Relaxed structures: P63/mmc Zr3Al3C5(0001) on I-42d MgSiAs2(100)

13 cells of Zr3Al3C5(0001) on 2 of MgSiAs2(100), with [2-750] along [010]; the film is strained by +2.2% and −2.1% in the plane and +0.1% along its normal. The learned potential PET-MAD placed the film on the substrate, for up to three pairs of terminations. DFT then relaxed up to 6 Å on each side of the interface, with the rest of the substrate held and the rest of the film rigid, and the same atoms of each slab alone.

The interface (39 Al, 64 As, 65 C, 32 Mg, 32 Si and 39 Zr atoms), relaxed in r2SCAN+rVV10:
271
Lattice="-11.8016 0 0 -5.9008 -10.6697 0 0 0 50.4" pbc="T T F"
Si -12.526 -4.29 6.788
Si -6.625 -4.29 6.788
As -15.646 -9.112 8.271
As -9.745 -9.112 8.271
As -12.595 -6.031 8.281
As -6.694 -6.031 8.281
Mg -11.393 -0.286 8.389
Mg -5.493 -0.286 8.389
As -10.845 -4.222 8.498
As -4.944 -4.222 8.498
As -7.612 -1.64 8.573
As -1.711 -1.64 8.573
Si -14.75 -10.617 9.824
Si -8.849 -10.617 9.824
Mg -11.616 -8.06 9.82
Mg -5.715 -8.06 9.82
Mg -14.696 -5.394 9.821
Mg -8.795 -5.394 9.821
Si -11.929 -2.713 10.011
Si -6.028 -2.713 10.011
As -10.355 -1.327 11.128
As -4.454 -1.327 11.128
As -13.451 -9.322 11.347
As -7.55 -9.322 11.347
As -13.145 -4.052 11.463
As -7.244 -4.052 11.463
As -10.311 -6.659 11.583
As -4.41 -6.659 11.583
Si -14.752 -8.002 12.858
Si -8.851 -8.002 12.858
Si -11.802 -5.335 12.858
Si -5.901 -5.335 12.858
Mg -8.851 -2.667 12.858
Mg -2.95 -2.667 12.858
Mg -5.901 0 12.858
Mg 0 0 12.858
As -13.277 -6.669 14.12
As -7.376 -6.669 14.12
As -16.015 -9.336 14.333
As -10.114 -9.336 14.333
As -10.539 -4.001 14.333
As -4.638 -4.001 14.333
As -7.376 -1.334 14.546
As -1.475 -1.334 14.546
Mg -11.802 -8.002 15.808
Mg -5.901 -8.002 15.808
Mg -8.851 -5.335 15.808
Mg -2.95 -5.335 15.808
Si -11.802 -2.667 15.808
Si -5.901 -2.667 15.808
Si -8.851 0 15.808
Si -2.95 0 15.808
As -10.326 -1.334 17.07
As -4.426 -1.334 17.07
As -13.49 -9.336 17.283
As -7.589 -9.336 17.283
As -13.064 -4.001 17.283
As -7.163 -4.001 17.283
As -10.326 -6.669 17.496
As -4.426 -6.669 17.496
Si -14.752 -8.002 18.758
Si -8.851 -8.002 18.758
Si -11.802 -5.335 18.758
Si -5.901 -5.335 18.758
Mg -8.851 -2.667 18.758
Mg -2.95 -2.667 18.758
Mg -5.901 0 18.758
Mg 0 0 18.758
As -13.277 -6.669 20.021
As -7.376 -6.669 20.021
As -16.015 -9.336 20.234
As -10.114 -9.336 20.234
As -10.539 -4.001 20.234
As -4.638 -4.001 20.234
As -7.376 -1.334 20.446
As -1.475 -1.334 20.446
Mg -11.802 -8.002 21.709
Mg -5.901 -8.002 21.709
Mg -8.851 -5.335 21.709
Mg -2.95 -5.335 21.709
Si -11.802 -2.667 21.709
Si -5.901 -2.667 21.709
Si -8.851 0 21.709
Si -2.95 0 21.709
As -10.326 -1.334 22.971
As -4.426 -1.334 22.971
As -13.49 -9.336 23.184
As -7.589 -9.336 23.184
As -13.064 -4.001 23.184
As -7.163 -4.001 23.184
As -10.326 -6.669 23.397
As -4.426 -6.669 23.397
Si -14.752 -8.002 24.659
Si -8.851 -8.002 24.659
Si -11.802 -5.335 24.659
Si -5.901 -5.335 24.659
Mg -8.851 -2.667 24.659
Mg -2.95 -2.667 24.659
Mg -5.901 0 24.659
Mg 0 0 24.659
As -7.382 -6.67 25.923
As -13.197 -6.756 25.986
As -16.027 -9.338 26.11
As -4.569 -3.993 26.135
As -10.61 -3.948 26.135
As -10.137 -9.295 26.173
As -7.395 -1.367 26.194
As -1.507 -1.31 26.342
Si -5.905 -2.578 27.491
Si -8.915 -0.133 27.476
Mg -5.933 -8.041 27.609
Mg -8.802 -5.196 27.551
Si -11.922 -2.687 27.644
Si -2.979 -0.015 27.607
Mg -14.644 -5.396 27.663
Mg -11.679 -8.024 27.897
As -10.511 -1.265 28.897
As -4.723 -1.003 28.856
As -6.852 -4.105 28.981
As -13.505 -9.706 29.098
As -7.728 -9.3 29.12
As -4.723 -6.482 29.209
As -10.4 -6.082 29.336
As -13.15 -3.717 29.449
Mg -4.234 -3.472 29.566
Mg -8.11 -1.991 29.588
Si -15.521 -8.596 29.762
Si -9.612 -8.17 30.049
Al -16.556 -10.112 31.52
Al -8.944 -6.031 31.539
Al -12.044 -5.303 31.469
Al -6.639 -3.726 31.505
Al -4.35 -1.187 31.516
Al -7.85 -9.543 31.581
Al -11.305 -8.693 31.61
Al -5.64 -6.924 31.562
Al -9.907 -2.808 31.632
Al -1.198 -2.129 31.553
Al -7.535 -0.214 31.625
Al -14.375 -7.773 31.695
Al -3.368 -4.648 31.775
C -4.742 -3.175 32
C -7.997 -2.214 31.958
C -9.309 -8.068 32.073
C -7.092 -5.598 32.235
C -11.607 -10.547 32.341
C -6.135 -8.829 32.334
C -12.521 -7.211 32.272
C -10.269 -4.701 32.335
C -11.206 -1.444 32.279
C -2.531 -0.716 32.253
C -14.785 -9.704 32.528
C -3.893 -6.423 32.513
C -13.422 -4.004 32.466
Zr -9.819 -10.014 33.849
Zr -7.529 -7.528 33.824
Zr -10.748 -6.7 33.846
Zr -0.727 -0.157 33.848
Zr -13.018 -9.168 33.93
Zr -16.169 -8.347 33.909
Zr -13.887 -5.897 33.931
Zr -5.292 -5.099 33.888
Zr -8.478 -4.27 33.878
Zr -11.644 -3.45 33.884
Zr -2.982 -2.62 33.863
Zr -6.197 -1.737 33.854
Zr -9.397 -0.91 33.865
C -16.625 -10.274 35.147
C -7.995 -9.431 35.098
C -11.144 -8.609 35.116
C -5.753 -6.96 35.138
C -8.899 -6.14 35.093
C -6.638 -3.668 35.089
C -9.799 -2.87 35.127
C -1.2 -2.046 35.129
C -4.382 -1.226 35.096
C -7.524 -0.435 35.136
C -14.341 -7.802 35.184
C -12.054 -5.348 35.15
C -3.467 -4.502 35.154
Zr -11.621 -10.529 36.527
Zr -14.809 -9.71 36.543
Zr -6.185 -8.889 36.513
Zr -9.347 -8.07 36.501
Zr -12.521 -7.246 36.533
Zr -3.914 -6.425 36.539
Zr -7.09 -5.612 36.52
Zr -10.26 -4.785 36.528
Zr -13.444 -3.962 36.532
Zr -4.818 -3.141 36.508
Zr -7.998 -2.318 36.508
Zr -11.177 -1.502 36.518
Zr -2.543 -0.678 36.511
C -9.811 -9.989 37.912
C -12.989 -9.168 37.912
C -16.166 -8.347 37.912
C -7.542 -7.526 37.912
C -10.719 -6.706 37.912
C -13.896 -5.885 37.912
C -5.272 -5.064 37.912
C -8.45 -4.243 37.912
C -11.627 -3.423 37.912
C -3.003 -2.602 37.912
C -6.18 -1.781 37.912
C -9.357 -0.96 37.912
C -0.733 -0.14 37.912
Zr -16.608 -10.252 39.165
Zr -7.984 -9.432 39.165
Zr -11.161 -8.611 39.165
Zr -14.338 -7.79 39.165
Zr -5.714 -6.97 39.165
Zr -8.892 -6.149 39.165
Zr -12.069 -5.328 39.165
Zr -3.445 -4.507 39.165
Zr -6.622 -3.687 39.165
Zr -9.799 -2.866 39.165
Zr -1.175 -2.045 39.165
Zr -4.353 -1.224 39.165
Zr -7.53 -0.404 39.165
C -11.626 -10.54 40.594
C -14.804 -9.72 40.594
C -6.18 -8.899 40.594
C -9.357 -8.078 40.594
C -12.534 -7.258 40.594
C -3.91 -6.437 40.594
C -7.087 -5.616 40.594
C -10.265 -4.795 40.594
C -13.442 -3.975 40.594
C -4.818 -3.154 40.594
C -7.995 -2.333 40.594
C -11.173 -1.512 40.594
C -2.548 -0.692 40.594
Al -9.808 -9.992 41.471
Al -12.985 -9.171 41.471
Al -16.162 -8.35 41.471
Al -7.538 -7.53 41.471
Al -10.715 -6.709 41.471
Al -13.893 -5.888 41.471
Al -5.269 -5.067 41.471
Al -8.446 -4.247 41.471
Al -11.623 -3.426 41.471
Al -2.999 -2.605 41.471
Al -6.176 -1.784 41.471
Al -9.354 -0.964 41.471
Al -0.729 -0.143 41.471
C -9.806 -9.983 43.439
C -12.984 -9.163 43.439
C -16.161 -8.342 43.439
C -7.537 -7.521 43.439
C -10.714 -6.701 43.439
C -13.891 -5.88 43.439
C -5.267 -5.059 43.439
C -8.444 -4.238 43.439
C -11.622 -3.418 43.439
C -2.998 -2.597 43.439
C -6.175 -1.776 43.439
C -9.352 -0.955 43.439
C -0.728 -0.135 43.439
Al -11.646 -10.557 43.639
Al -14.823 -9.736 43.639
Al -6.199 -8.915 43.639
Al -9.376 -8.095 43.639
Al -12.553 -7.274 43.639
Al -3.929 -6.453 43.639
Al -7.106 -5.632 43.639
Al -10.284 -4.812 43.639
Al -13.461 -3.991 43.639
Al -4.837 -3.17 43.639
Al -8.014 -2.349 43.639
Al -11.192 -1.529 43.639
Al -2.567 -0.708 43.639

The strained slab of P63/mmc Zr3Al3C5(0001) alone (39 Al, 65 C and 39 Zr atoms), relaxed in r2SCAN+rVV10:
143
Lattice="-11.8016 0 0 -5.9008 -10.6697 0 0 0 25.6" pbc="T T F"
Al -16.611 -10.237 6.808
Al -7.988 -9.416 6.808
Al -11.165 -8.596 6.808
Al -14.342 -7.775 6.808
Al -5.718 -6.954 6.808
Al -8.895 -6.134 6.808
Al -12.072 -5.313 6.808
Al -3.449 -4.492 6.808
Al -6.626 -3.672 6.808
Al -9.803 -2.85 6.808
Al -1.179 -2.03 6.808
Al -4.356 -1.209 6.808
Al -7.534 -0.389 6.808
C -11.606 -10.498 7.321
C -14.783 -9.677 7.321
C -6.159 -8.857 7.321
C -9.336 -8.036 7.321
C -12.514 -7.215 7.321
C -3.889 -6.394 7.321
C -7.067 -5.574 7.32
C -10.244 -4.752 7.321
C -13.421 -3.933 7.321
C -4.798 -3.111 7.321
C -7.974 -2.291 7.321
C -11.152 -1.47 7.321
C -2.527 -0.649 7.321
Zr -9.82 -9.989 9.051
Zr -12.997 -9.168 9.051
Zr -16.175 -8.347 9.051
Zr -7.551 -7.527 9.051
Zr -10.728 -6.705 9.051
Zr -13.905 -5.885 9.051
Zr -5.281 -5.064 9.051
Zr -8.458 -4.243 9.051
Zr -11.636 -3.423 9.051
Zr -3.011 -2.602 9.051
Zr -6.189 -1.781 9.051
Zr -9.366 -0.961 9.051
Zr -0.742 -0.14 9.051
C -16.618 -10.249 10.26
C -7.994 -9.428 10.26
C -11.171 -8.607 10.26
C -14.348 -7.787 10.26
C -5.724 -6.966 10.26
C -8.902 -6.145 10.26
C -12.079 -5.324 10.26
C -3.455 -4.504 10.26
C -6.632 -3.683 10.26
C -9.809 -2.862 10.26
C -1.185 -2.041 10.26
C -4.362 -1.221 10.26
C -7.54 -0.4 10.26
Zr -11.623 -10.521 11.66
Zr -14.8 -9.7 11.66
Zr -6.176 -8.88 11.66
Zr -9.354 -8.059 11.66
Zr -12.531 -7.238 11.66
Zr -3.907 -6.418 11.66
Zr -7.084 -5.597 11.66
Zr -10.261 -4.776 11.66
Zr -13.439 -3.955 11.66
Zr -4.814 -3.135 11.66
Zr -7.992 -2.314 11.66
Zr -11.169 -1.493 11.66
Zr -2.545 -0.672 11.66
C -9.808 -9.981 13.049
C -12.985 -9.16 13.049
C -16.163 -8.34 13.049
C -7.538 -7.519 13.049
C -10.716 -6.698 13.049
C -13.893 -5.877 13.049
C -5.269 -5.057 13.049
C -8.446 -4.236 13.049
C -11.623 -3.415 13.049
C -2.999 -2.594 13.049
C -6.176 -1.774 13.049
C -9.354 -0.953 13.049
C -0.73 -0.132 13.049
Zr -16.605 -10.245 14.302
Zr -7.98 -9.424 14.302
Zr -11.158 -8.604 14.302
Zr -14.335 -7.783 14.302
Zr -5.711 -6.962 14.302
Zr -8.888 -6.141 14.302
Zr -12.066 -5.321 14.302
Zr -3.441 -4.5 14.302
Zr -6.619 -3.679 14.302
Zr -9.796 -2.858 14.302
Zr -1.172 -2.038 14.302
Zr -4.349 -1.217 14.302
Zr -7.527 -0.396 14.302
C -11.623 -10.533 15.731
C -14.8 -9.712 15.731
C -6.176 -8.892 15.731
C -9.354 -8.071 15.731
C -12.531 -7.25 15.731
C -3.907 -6.429 15.731
C -7.084 -5.609 15.731
C -10.261 -4.788 15.731
C -13.439 -3.967 15.731
C -4.814 -3.146 15.731
C -7.992 -2.325 15.731
C -11.169 -1.505 15.731
C -2.545 -0.684 15.731
Al -9.804 -9.984 16.608
Al -12.982 -9.164 16.608
Al -16.159 -8.343 16.608
Al -7.535 -7.522 16.608
Al -10.712 -6.701 16.608
Al -13.889 -5.88 16.608
Al -5.265 -5.06 16.608
Al -8.442 -4.239 16.608
Al -11.62 -3.418 16.608
Al -2.996 -2.598 16.608
Al -6.173 -1.777 16.608
Al -9.35 -0.956 16.608
Al -0.726 -0.135 16.608
C -9.803 -9.976 18.576
C -12.98 -9.155 18.576
C -16.158 -8.335 18.576
C -7.533 -7.514 18.576
C -10.711 -6.693 18.576
C -13.888 -5.872 18.576
C -5.264 -5.052 18.576
C -8.441 -4.231 18.576
C -11.618 -3.41 18.576
C -2.994 -2.589 18.576
C -6.171 -1.769 18.576
C -9.349 -0.948 18.576
C -0.725 -0.127 18.576
Al -11.642 -10.549 18.776
Al -14.819 -9.729 18.776
Al -6.195 -8.908 18.776
Al -9.373 -8.087 18.776
Al -12.55 -7.266 18.776
Al -3.926 -6.446 18.776
Al -7.103 -5.625 18.776
Al -10.28 -4.804 18.776
Al -13.458 -3.983 18.776
Al -4.833 -3.163 18.776
Al -8.011 -2.342 18.776
Al -11.188 -1.521 18.776
Al -2.564 -0.7 18.776

The interface (39 Al, 64 As, 65 C, 32 Mg, 32 Si and 39 Zr atoms), relaxed in r2SCAN+rVV10:
271
Lattice="-11.8016 0 0 -5.9008 -10.6697 0 0 0 50.4" pbc="T T F"
As -10.023 -3.092 6.657
As -4.122 -3.092 6.657
As -8.027 -1.505 6.911
As -2.126 -1.505 6.911
Si -11.822 -2.456 8.225
Si -5.922 -2.456 8.225
Si -15.15 -10.625 8.281
Si -9.249 -10.625 8.281
Mg -9.239 -4.81 8.418
Mg -3.338 -4.81 8.418
Mg -11.201 -8.868 8.599
Mg -5.3 -8.868 8.599
As -13.579 -9.343 9.57
As -7.679 -9.343 9.57
As -12.978 -4.078 9.567
As -7.077 -4.078 9.567
As -10.547 -1.243 9.79
As -4.646 -1.243 9.79
As -10.339 -6.702 9.855
As -4.439 -6.702 9.855
Si -14.719 -7.994 11.143
Si -8.818 -7.994 11.143
Mg -8.806 -2.692 11.146
Mg -2.905 -2.692 11.146
Si -11.809 -5.349 11.16
Si -5.909 -5.349 11.16
Mg -11.986 -10.506 11.312
Mg -6.085 -10.506 11.312
As -13.277 -6.669 12.435
As -7.376 -6.669 12.435
As -16.015 -9.336 12.647
As -10.114 -9.336 12.647
As -10.539 -4.001 12.647
As -4.638 -4.001 12.647
As -7.376 -1.334 12.86
As -1.475 -1.334 12.86
Mg -11.802 -8.002 14.123
Mg -5.901 -8.002 14.123
Mg -8.851 -5.335 14.123
Mg -2.95 -5.335 14.123
Si -11.802 -2.667 14.123
Si -5.901 -2.667 14.123
Si -8.851 0 14.123
Si -2.95 0 14.123
As -10.326 -1.334 15.385
As -4.426 -1.334 15.385
As -13.49 -9.336 15.598
As -7.589 -9.336 15.598
As -13.064 -4.001 15.598
As -7.163 -4.001 15.598
As -10.326 -6.669 15.811
As -4.426 -6.669 15.811
Si -14.752 -8.002 17.073
Si -8.851 -8.002 17.073
Si -11.802 -5.335 17.073
Si -5.901 -5.335 17.073
Mg -8.851 -2.667 17.073
Mg -2.95 -2.667 17.073
Mg -5.901 0 17.073
Mg 0 0 17.073
As -13.277 -6.669 18.336
As -7.376 -6.669 18.336
As -16.015 -9.336 18.548
As -10.114 -9.336 18.548
As -10.539 -4.001 18.548
As -4.638 -4.001 18.548
As -7.376 -1.334 18.761
As -1.475 -1.334 18.761
Mg -11.802 -8.002 20.023
Mg -5.901 -8.002 20.023
Mg -8.851 -5.335 20.023
Mg -2.95 -5.335 20.023
Si -11.802 -2.667 20.023
Si -5.901 -2.667 20.023
Si -8.851 0 20.023
Si -2.95 0 20.023
As -10.326 -1.334 21.286
As -4.426 -1.334 21.286
As -13.49 -9.336 21.499
As -7.589 -9.336 21.499
As -13.064 -4.001 21.499
As -7.163 -4.001 21.499
As -10.326 -6.669 21.712
As -4.426 -6.669 21.712
Si -14.752 -8.002 22.974
Si -8.851 -8.002 22.974
Si -11.802 -5.335 22.974
Si -5.901 -5.335 22.974
Mg -8.851 -2.667 22.974
Mg -2.95 -2.667 22.974
Mg -5.901 0 22.974
Mg 0 0 22.974
As -13.277 -6.669 24.236
As -7.376 -6.669 24.236
As -16.015 -9.336 24.449
As -10.114 -9.336 24.449
As -10.539 -4.001 24.449
As -4.638 -4.001 24.449
As -1.439 -1.395 24.581
As -7.357 -1.408 24.719
Si -2.932 -0.08 25.795
Mg -11.763 -7.958 25.885
Mg -5.867 -7.991 25.904
Mg -14.612 -5.168 25.924
Mg -8.585 -5.013 25.913
Si -11.768 -2.643 25.9
Si -8.849 -0.034 25.931
Si -5.866 -2.7 26.034
As -7.533 -9.488 27.212
As -10.304 -1.403 27.243
As -4.334 -1.371 27.176
As -13.386 -9.402 27.319
As -10.243 -6.406 27.265
As -4.38 -6.537 27.466
As -12.991 -3.818 27.501
As -7.045 -3.845 27.825
Si -8.936 -8.019 28.348
Si -14.756 -7.995 28.591
Si -11.463 -5.084 28.818
Mg -0.387 -0.434 28.868
Mg -6.026 -0.268 28.853
Si -5.726 -5.475 29.099
Mg -2.902 -2.501 29.094
Mg -9.227 -2.877 29.23
As -7.272 -7.154 29.691
As -16.07 -9.546 29.832
As -10.421 -9.031 29.767
As -13.161 -6.488 29.8
Al -10.793 -4.237 31.461
C -9.367 -2.734 31.537
Al -1.196 -1.625 31.55
Al -6.127 -8.908 31.599
Al -11.595 -7.521 31.598
Al -4.307 -2.503 31.604
Al -9.772 -0.699 31.585
Al -9.342 -9.879 31.733
Al -8.433 -6.606 31.716
Al -5.261 -5.683 31.652
Al -13.915 -5.008 31.697
Al -6.618 -0.044 31.717
Al -14.876 -8.306 31.791
Al -7.487 -3.313 31.752
C -10.276 -6.076 32.368
C -12.532 -3.603 32.357
C -7.972 -8.538 32.538
C -4.83 -7.601 32.521
C -7.09 -5.181 32.488
C -3.888 -4.41 32.48
C -6.171 -1.965 32.454
C -2.993 -1.106 32.485
C -11.596 -0.299 32.473
C -14.309 -10.173 32.581
C -11.177 -9.376 32.624
C -13.464 -6.956 32.623
Zr -7.498 -10.427 33.929
Zr -12.059 -5.549 33.939
Zr -2.531 -3.058 33.938
Zr -11.227 -2.219 33.919
Zr -16.151 -9.657 34.012
Zr -12.966 -8.789 33.986
Zr -9.797 -8.031 33.976
Zr -6.591 -7.166 33.973
Zr -15.235 -6.342 33.988
Zr -8.87 -4.791 34.001
Zr -5.687 -3.869 33.984
Zr -7.914 -1.335 34.022
Zr -4.768 -0.6 33.962
C -8.445 -6.582 35.246
C -10.7 -4.143 35.204
C -7.547 -3.336 35.243
C -1.132 -1.704 35.223
C -9.799 -0.882 35.241
C -9.331 -9.896 35.278
C -6.167 -9.069 35.271
C -14.807 -8.258 35.305
C -11.605 -7.429 35.28
C -5.262 -5.781 35.289
C -13.872 -4.969 35.258
C -4.328 -2.515 35.263
C -6.632 -0.08 35.295
Zr -7.982 -8.543 36.643
Zr -4.806 -7.704 36.644
Zr -13.428 -6.887 36.647
Zr -10.26 -6.075 36.643
Zr -7.067 -5.24 36.646
Zr -3.886 -4.42 36.639
Zr -12.52 -3.606 36.625
Zr -9.345 -2.784 36.603
Zr -2.984 -1.142 36.632
Zr -11.614 -0.33 36.641
Zr -14.338 -10.163 36.658
Zr -11.154 -9.356 36.651
Zr -6.158 -1.962 36.651
C -7.522 -10.449 38.037
C -16.146 -9.628 38.037
C -12.969 -8.807 38.037
C -9.791 -7.987 38.037
C -6.614 -7.166 38.037
C -15.238 -6.345 38.037
C -12.061 -5.524 38.037
C -8.883 -4.704 38.037
C -5.706 -3.883 38.037
C -2.529 -3.062 38.037
C -11.153 -2.241 38.037
C -7.976 -1.421 38.037
C -4.798 -0.6 38.037
Zr -9.349 -9.892 39.29
Zr -6.172 -9.071 39.29
Zr -14.796 -8.251 39.29
Zr -11.619 -7.43 39.29
Zr -8.441 -6.609 39.29
Zr -5.264 -5.788 39.29
Zr -13.888 -4.968 39.29
Zr -10.711 -4.147 39.29
Zr -7.533 -3.326 39.29
Zr -4.356 -2.505 39.29
Zr -1.179 -1.685 39.29
Zr -9.803 -0.864 39.29
Zr -6.626 -0.043 39.29
C -14.331 -10.18 40.719
C -11.153 -9.359 40.719
C -7.976 -8.539 40.719
C -4.799 -7.718 40.719
C -13.423 -6.897 40.719
C -10.245 -6.076 40.719
C -7.068 -5.256 40.719
C -3.891 -4.435 40.719
C -12.515 -3.614 40.719
C -9.338 -2.793 40.719
C -6.16 -1.973 40.719
C -2.983 -1.152 40.719
C -11.607 -0.331 40.719
Al -7.525 -10.452 41.596
Al -16.149 -9.631 41.596
Al -12.972 -8.81 41.596
Al -9.795 -7.99 41.596
Al -6.617 -7.169 41.596
Al -15.242 -6.348 41.596
Al -12.064 -5.528 41.596
Al -8.887 -4.707 41.596
Al -5.71 -3.886 41.596
Al -2.532 -3.065 41.596
Al -11.156 -2.244 41.596
Al -7.979 -1.424 41.596
Al -4.802 -0.603 41.596
C -7.527 -10.444 43.564
C -16.151 -9.623 43.564
C -12.974 -8.802 43.564
C -9.796 -7.982 43.564
C -6.619 -7.161 43.564
C -15.243 -6.34 43.564
C -12.066 -5.519 43.564
C -8.888 -4.699 43.564
C -5.711 -3.878 43.564
C -2.534 -3.057 43.564
C -11.158 -2.236 43.564
C -7.981 -1.416 43.564
C -4.803 -0.595 43.564
Al -14.312 -10.197 43.764
Al -11.134 -9.376 43.764
Al -7.957 -8.555 43.764
Al -4.779 -7.734 43.764
Al -13.404 -6.914 43.764
Al -10.226 -6.093 43.764
Al -7.049 -5.272 43.764
Al -3.872 -4.451 43.764
Al -12.496 -3.631 43.764
Al -9.319 -2.81 43.764
Al -6.141 -1.989 43.764
Al -2.964 -1.168 43.764
Al -11.588 -0.348 43.764
